Relaxed structures: amorphous Al62Si20Ti18 oxide

A learned potential made each cell by melting and quenching, and DFT then relaxed it at 0 K.

A cell of the glass, with its volume free (Al22O61Si7Ti7), relaxed in r2SCAN+rVV10:
97
Lattice="10.3493 0 0 0 10.3493 0 0 0 10.3493" pbc="T T T"
Si 10.119 1.782 0.041
Ti 2.86 0.923 0.231
Si 1.111 5.403 0.376
O 4.463 7.949 0.403
O 4.281 3.331 0.533
O 7.031 7.989 0.47
Al 5.602 9.357 0.498
O 9.017 2.646 0.796
O 9.52 8.108 0.859
O 1.146 1.858 0.96
O 1.695 6.818 0.964
O 8.014 5.619 1.237
O 6.599 2.017 1.499
O 5.363 5.97 1.489
O 0.658 4.466 1.577
Al 8.179 7.297 1.674
O 3.476 1.141 1.922
Ti 4.937 2.307 1.903
Ti 3.757 6.951 1.998
Ti 0.751 8.124 2.125
O 5.831 9.901 2.139
Al 6.529 4.881 2.243
Al 8.235 2.126 2.301
Al 0.852 2.963 2.392
O 0.413 9.877 2.6
O 2.575 8.398 2.677
O 7.844 3.745 2.941
O 3.144 5.537 2.853
O 5.272 3.7 3.113
O 7.573 8.117 3.113
O 8.108 0.474 3.171
Si 6.972 9.67 3.224
O 9.889 2.122 3.257
O 10.204 7.346 3.434
O 4.728 7.573 3.638
O 1.698 3.453 3.901
O 6.882 5.745 3.853
Ti 10.135 0.353 4.017
Al 3.353 8.514 4.227
Al 2.99 4.63 4.292
Si 7.997 4.588 4.34
O 9.471 5.16 4.587
Al 6.369 7.414 4.579
O 6.388 9.382 4.724
O 5.43 1.658 4.94
Al 5.659 3.314 4.863
O 1.185 0.604 5.073
Al 0.547 4.237 5.092
Al 9.486 7.391 5.12
O 3.727 9.927 5.196
O 9.513 9.238 5.319
O 7.316 3.631 5.425
O 4.332 4.378 5.443
O 2.063 8.169 5.443
O 1.868 5.354 5.497
Al 5.34 0.128 5.62
O 7.832 7.158 5.756
O 5.424 7.183 6.141
Al 2.16 9.886 6.103
O 10.278 3.279 6.36
O -0.001 6.794 6.598
Al 1.801 6.801 6.555
Al 4.52 5.386 6.91
Al 9.543 9.864 6.969
O 8.641 0.98 7.091
O 6.259 5.03 7.225
O 3.376 6.638 7.346
Al 6.962 6.706 7.279
O 5.507 9.938 7.292
Al 4.578 8.161 7.471
O 0.912 9.989 7.483
Ti 9.201 2.62 7.573
O 3.134 9.232 7.721
Al 9.903 6.96 8.342
O 9.111 8.72 8.28
O 6.002 2.342 8.354
O 4.381 4.247 8.381
Si 6.29 3.935 8.498
O 8.231 6.395 8.505
O 5.768 7.379 8.55
O 8.054 3.756 8.598
O 1.234 7.597 8.55
Si 1.773 9.108 8.627
Al 5.76 0.671 8.683
O 0.044 2.315 8.899
O 2.84 2.139 9.164
Si 3.404 3.617 9.535
O 10.155 5.632 9.706
O 6.924 10.139 9.703
O 2.271 4.728 9.801
O 6.414 4.975 9.804
Al 8.338 5.121 9.827
Ti 8.506 9.226 9.945
O 4.571 0.268 9.981
O 1.872 9.764 10.086
Al 5.766 6.725 10.234
O 9.568 0.252 10.282

A cell of the glass, with its volume free (Al22O61Si7Ti7), relaxed in r2SCAN+rVV10:
97
Lattice="10.1883 0 0 0 10.1883 0 0 0 10.1883" pbc="T T T"
O 1.043 0.725 0.133
O 3.352 5.49 0.163
O 8.09 7.439 0.217
O 5.975 9.675 0.154
Si 6.839 6.405 0.335
Si 9.745 0.712 0.685
O 3.715 0.795 0.69
Al 8.141 3.549 0.781
O 9.594 4.669 0.841
O 9.429 2.264 1.003
Ti 3.099 6.944 1.236
O 4.573 8.434 1.492
O 1.189 6.515 1.555
O 6.039 1.168 1.714
Al 0.431 8.225 1.747
O 1.742 3.983 1.796
O 6.234 6.249 1.768
Si 0.562 5.068 1.897
O 9.681 9.823 1.878
Si 5.736 9.586 1.95
O 2.106 8.68 2.092
Al 3.076 10.112 2.289
O 4.908 3.802 2.443
O 7.565 3.404 2.451
Al 3.238 4.267 2.703
O 7.003 8.991 2.708
Al 6.045 2.549 2.814
O 3.777 6.011 2.843
O 9.447 7.688 3.009
Al 5.615 5.494 3.204
O 2.232 1.113 3.251
O 4.639 10.062 3.336
O 10.12 5.086 3.424
O 8.18 1.044 3.572
Ti 8.576 9.497 3.572
Al 8.651 2.695 3.714
Al 8.897 6.342 3.954
O 0.232 2.644 4.058
O 7.222 5.835 4.074
Si 1.086 1.244 4.349
O 2.628 3.911 4.345
O 5.883 1.947 4.384
O 0.105 10.142 4.449
Si 5.098 0.644 4.832
Al 0.921 4.28 4.794
O 5.267 4.682 4.964
O 8.17 3.615 5.099
O 8.546 8.884 5.423
O 1.725 5.877 5.518
O 2.507 9.015 5.648
Al 6.933 4.864 5.672
O 9.301 6.386 5.662
O 6.014 9.788 5.718
O 3.977 1.135 5.844
Ti 3.579 4.809 5.808
O 1.288 1.288 5.994
Al 2.509 7.401 6.082
Al 9.748 10.115 6.219
O 0.16 4.103 6.393
O 4.027 6.606 6.388
Al 2.652 0.302 6.522
Al 8.193 7.507 6.543
O 6.759 6.462 6.633
Al 8.874 3.133 6.711
O 8.701 1.303 6.794
O 2.998 4.035 7.237
Ti 0.384 5.9 7.184
O 7.286 3.838 7.295
Si 6.185 9.624 7.32
Al 5.321 6.706 7.649
O 1.627 7.261 7.612
O 7.547 8.807 7.722
O 0.109 9.335 7.725
O 4.982 8.669 7.892
O 9.174 6.9 7.998
O 6.328 0.835 8.181
O 5.043 5.026 8.204
O 2.607 0.096 8.282
Al 8.112 1.406 8.518
O 9.408 2.805 8.579
Al 1.606 8.71 8.73
Al 6.297 3.901 8.757
O 0.748 5.008 8.802
Al 3.551 4.234 8.977
Ti 8.988 8.4 9.13
O 2.256 2.939 9.432
O 4.801 2.889 9.365
O 5.745 7.027 9.468
Al 2.517 1.215 9.649
O 8.709 0.194 9.686
Ti 0.498 3.521 9.667
O 3.033 8.098 9.744
O 7.191 2.462 9.785
Al 4.751 8.491 9.754
O 7.199 4.863 10.022
Ti 5.579 1.339 10.075
O 0.382 8.33 10.06

A cell of the glass, with its volume free (Al24O64Si7Ti7), relaxed in r2SCAN+rVV10:
102
Lattice="10.518 0 0 0 10.518 0 0 0 10.518" pbc="T T T"
Al 1.592 2.085 0.122
O 8.474 2.334 0.132
O 6.694 9.124 0.208
Al 9.364 6.088 0.285
Ti 4.128 5.491 0.386
O 2.801 4.132 0.745
O 5.942 6.208 0.735
Al 3.418 8.352 0.713
O 1.865 9.217 0.74
O 0.417 3.389 0.894
Al 5.943 10.484 0.984
O 4.305 9.791 1.128
Al 0.285 8.432 1.21
O 8.562 4.91 1.319
O 0.264 6.554 1.256
Al 9.278 3.28 1.471
O 6.53 3.424 1.454
O 9.13 9.185 1.486
O 3.305 6.879 1.619
O 2.378 1.841 1.721
Al 6.838 5.19 1.864
O 7.31 0.436 2.082
Ti 3.441 0.506 2.285
O 5.069 1.23 2.352
O 4.448 4.853 2.396
Al 6.768 2.108 2.633
Ti 2.883 3.761 2.562
Si 8.47 9.945 2.746
O 8.588 2.517 2.926
O 0.55 8.285 2.956
O 1.759 4.944 3.098
Al 0.843 6.49 3.07
O 5.023 8.113 3.107
O 7.04 6.123 3.31
O 9.653 0.312 3.394
Ti 4.029 6.521 3.47
O 7.699 8.98 3.76
O 2.487 10.297 3.764
O 3.189 2.487 4.052
O 6.186 2.794 4.101
O 0.142 3.044 4.11
O 2.425 7.176 4.059
Si 9.681 1.716 4.243
O 10.039 5.957 4.209
Al 1.577 8.768 4.27
Al 8.254 6.125 4.517
Ti 6.139 8.25 4.511
O 4.093 4.761 4.979
Al 4.727 3.028 5.101
Al 10.117 4.377 5.08
Ti 2.356 1.234 5.161
O 8.311 4.492 5.216
O 4.956 6.91 5.161
O 0.447 0.991 5.373
Al 7.352 3.044 5.409
O 8.589 1.822 5.467
O 7.509 7.209 5.743
O 0.75 8.573 5.741
O 5.525 9.566 5.65
O 4.3 1.374 5.787
Si 4.31 5.789 6.309
O 2.891 10.082 6.29
O 5.972 3.199 6.449
Si 4.489 10.429 6.507
O 1.946 2.257 6.759
O 10.384 4.098 6.801
O 3.355 6.919 6.992
Al 0.295 1.557 7.098
O 5.829 5.644 7.148
Al 1.505 9.258 7.071
Si 7.113 6.698 7.256
O 3.801 4.516 7.377
O 8.391 5.804 7.698
O 0.691 0.048 7.943
Al 2.809 3.22 7.928
Al 5.539 3.96 8.004
O 4.772 10.415 8.112
Ti 9.177 4.262 8.163
O 9.647 2.197 8.307
O 6.629 7.76 8.321
O 4.33 2.419 8.369
Al 3.045 7.181 8.646
O 2.106 8.645 8.613
O 7.284 3.599 8.693
Si 4.356 1.048 9.196
O 1.672 3.225 9.227
O 8.452 0.012 9.385
O 10.151 5.076 9.553
Al 1.133 9.861 9.615
Si 9.307 1.304 9.657
O 2.465 5.879 9.675
O 2.857 0.844 9.819
O 5.17 4.272 9.815
O 4.345 7.54 9.873
O 10.316 8.696 9.987
Al 6.327 7.521 10.068
O 5.654 1.311 10.24
Al 6.602 3.008 10.247
Al 1.282 4.648 10.278
O 8.18 7.217 10.296
Al 8.531 9.003 10.263
O 0.26 0.9 10.357

A cell of the glass, with its volume free (Al24O64Si7Ti7), relaxed in r2SCAN+rVV10:
102
Lattice="10.5343 0 0 0 10.5343 0 0 0 10.5343" pbc="T T T"
O 4.597 0.58 0.142
Al 1.559 8.87 0.129
Al 5.89 1.807 0.237
O 3.969 6.342 0.152
Al 0.392 5.78 0.325
Ti 5.605 5.293 0.622
O 1.523 7.162 0.569
O 8.581 2.866 0.727
O 7.753 9.205 0.652
O 6.689 6.831 0.754
O 5.218 3.305 0.938
Ti 3.287 3.468 1.215
O 1.87 4.774 1.265
O 2.123 10.107 1.255
Al 3.819 0.094 1.686
O 6.909 1.101 1.678
Ti 8.424 6.313 1.679
Al 2.843 6.416 1.704
Ti 0.844 0.976 1.827
O 10.012 5.32 1.814
O 2.846 1.783 1.918
Si 8.36 1.843 1.903
O 9.526 0.722 2.036
O 7.161 4.924 2.057
O 5.301 9.432 2.122
Al 7.008 9.864 2.104
O 4.199 5.207 2.329
O 0.429 2.858 2.621
Al 0.826 4.654 2.826
O 3.204 7.849 2.752
O 8.788 7.402 2.973
O 1.83 6.033 3.307
O 8.243 2.654 3.352
O 3.748 0.147 3.492
Al 7.074 4.059 3.578
Al 4.294 8.944 3.647
O 1.181 0.7 3.656
O 2.924 3.469 3.749
O 7.801 9.569 3.676
Al 2.822 1.627 3.855
Si 4.152 4.542 3.883
O 0.833 8.387 3.863
Al 9.905 2.798 4.038
O 5.486 3.671 4.043
Si 2.093 7.431 4.225
Al 9.685 8.32 4.288
O 10.314 4.497 4.385
O 5.708 8.04 4.503
O 7.827 4.963 4.811
Si 6.796 9.204 4.908
O 3.947 5.671 5.04
O 3.362 8.249 5.096
O 5.808 10.496 5.103
Si 9.244 5.348 5.338
O 9.601 6.934 5.441
O 10.065 1.933 5.509
Ti 0.778 0.691 5.577
O 2.418 1.62 5.614
O 9.954 9.596 5.628
O 1.651 6.621 5.739
Al 4.73 7.133 5.828
O 7.508 8.796 6.249
Si 5.741 0.767 6.519
O 4.814 2.01 6.49
O 6.027 6.203 6.64
Al 2.763 5.629 6.848
O 7.331 0.946 6.921
O 9.739 5.031 6.865
Al 0.28 6.626 6.893
Al 3.192 2.395 7.072
O 3.754 4.168 7.204
O 0.907 0.003 7.306
O 6.997 3.68 7.26
Si 10.182 9.525 7.269
Ti 5.652 4.752 7.556
O 3.796 6.916 7.56
Al 7.318 9.689 7.739
O 5.437 10.17 7.727
O 1.496 2.843 7.821
O 1.339 5.56 7.915
O 10.383 8.023 7.892
Al 7.738 2.309 8.03
Al 0.219 4.076 8.022
O 9.014 10.064 8.267
O 3.196 1.069 8.447
O 9.401 2.73 8.429
O 7.439 8.314 8.876
Al 4.143 10.208 9.097
Al 1.959 1.986 9.295
Al 3.744 7.46 9.256
O 2.686 8.944 9.321
O 6.842 1.733 9.389
O 5.881 5.027 9.437
O 4.978 8.649 9.698
O 0.025 4.434 9.791
Ti 9.127 8.593 9.824
Al 9.844 2.864 10.122
O 2.999 3.155 10.093
Al 6.491 8.252 10.333
O 10.498 9.506 10.441
O 0.671 1.756 10.508
O 9.411 6.897 10.512
